Relaxed surfaces of CdBe2Te3 (Cc)

Miller indices refer to the conventional cell with roughly a = 12.5 Å, b = 7.2 Å, c = 13.7 Å, beta = 90.2°. A slab's termination, or an adsorbate's site, needn't be the most stable one. Unless it was free, the lattice is the bulk crystal's, which may come from another functional.

A (110) slab (16 Be, 8 Cd and 24 Te atoms), relaxed in r2SCAN+rVV10 with the first 16 atoms held:
48
Lattice="7.2553 0 0 -0.0095 13.6447 0 0 0 24.9155" pbc="T T F"
Te 3.514 2.781 11.119
Be 1.158 3.418 11.345
Cd 3.635 6.809 11.335
Te 0.969 5.909 11.384
Te 3.342 9.603 11.412
Cd 3.587 13.631 11.41
Cd 6.077 10.185 11.46
Te 6.317 12.957 11.457
Be 0.111 0.002 13.537
Te 0.321 2.452 13.455
Cd 4.936 3.362 13.457
Be 0.118 6.825 13.517
Be 2.395 10.23 13.586
Te 5.053 6.134 13.668
Te 0.152 9.274 13.741
Te 2.343 12.704 13.761
Te 4.056 2.381 7.038
Te 1.323 6.242 7.189
Te 3.635 9.429 7.335
Te 5.993 12.685 7.443
Cd 1.716 3.597 7.709
Be 3.956 0.148 7.81
Be 3.427 7.125 7.816
Be 5.669 10.41 7.986
Te 5.037 5.875 9.032
Be 4.872 3.362 9.126
Te 2.244 12.737 9.094
Be 0.082 6.781 9.217
Te 0.106 9.249 9.166
Be 2.361 10.264 9.24
Be 7.237 0.009 9.316
Te 7.149 2.469 9.459
Te 1.447 5.883 15.316
Te 3.762 9.278 15.41
Te 5.957 12.72 15.372
Be 1.274 3.415 15.531
Be 3.71 6.804 15.59
Be 6.061 10.207 15.626
Te 3.556 2.424 15.707
Be 3.658 13.584 15.721
Be 5.104 3.692 17.004
Cd 0.41 0.309 17.205
Cd 6.951 7.015 17.162
Cd 2.116 10.502 17.271
Te 0.028 3.003 17.6
Te 4.501 5.87 17.698
Te 6.843 9.673 17.877
Te 2.889 13.028 17.965

A (110) slab (16 Be, 8 Cd and 24 Te atoms), relaxed in r2SCAN+rVV10 with the first 16 atoms held:
48
Lattice="7.2553 0 0 -0.0095 13.6447 0 0 0 25.2441" pbc="T T F"
Te 1.442 5.881 11.41
Te 5.945 12.729 11.418
Be 1.318 3.407 11.542
Te 3.746 9.28 11.478
Be 3.707 6.824 11.624
Be 6.007 10.239 11.6
Be 3.679 0.002 11.68
Te 3.572 2.458 11.789
Te 7.174 2.778 13.455
Be 4.817 3.416 13.681
Te 4.628 5.906 13.72
Cd 0.039 6.806 13.671
Te 7.001 9.6 13.748
Cd -0.009 13.629 13.746
Cd 2.481 10.183 13.796
Te 2.721 12.954 13.793
Te 3.506 2.825 6.967
Te 3.23 9.809 7.294
Te 6.544 13.087 7.273
Te 0.884 5.864 7.394
Cd 3.977 0.267 7.891
Be 1.537 3.645 7.948
Cd 3.271 7.135 7.882
Cd 5.786 10.544 7.959
Cd 4.819 3.344 9.403
Be 0.13 6.785 9.533
Be 0.086 13.606 9.508
Te 0.249 2.439 9.566
Be 2.449 10.233 9.575
Te 5.053 6.108 9.74
Te 0.175 9.268 9.794
Te 2.351 12.711 9.833
Te 3.948 2.462 15.795
Be 3.721 0.008 15.902
Cd 1.259 3.328 15.889
Be 3.817 6.789 15.899
Be 6.054 10.24 15.944
Te 1.49 6.115 16.015
Te 3.806 9.256 16.094
Te 5.941 12.697 16.055
Be 2.069 10.435 17.247
Be 5.47 3.551 17.286
Be 7.111 7.134 17.342
Be 0.287 0.167 17.409
Te 5.133 5.87 17.744
Te 2.374 12.748 17.754
Te 0.02 9.433 17.896
Te 0.038 2.377 18.228
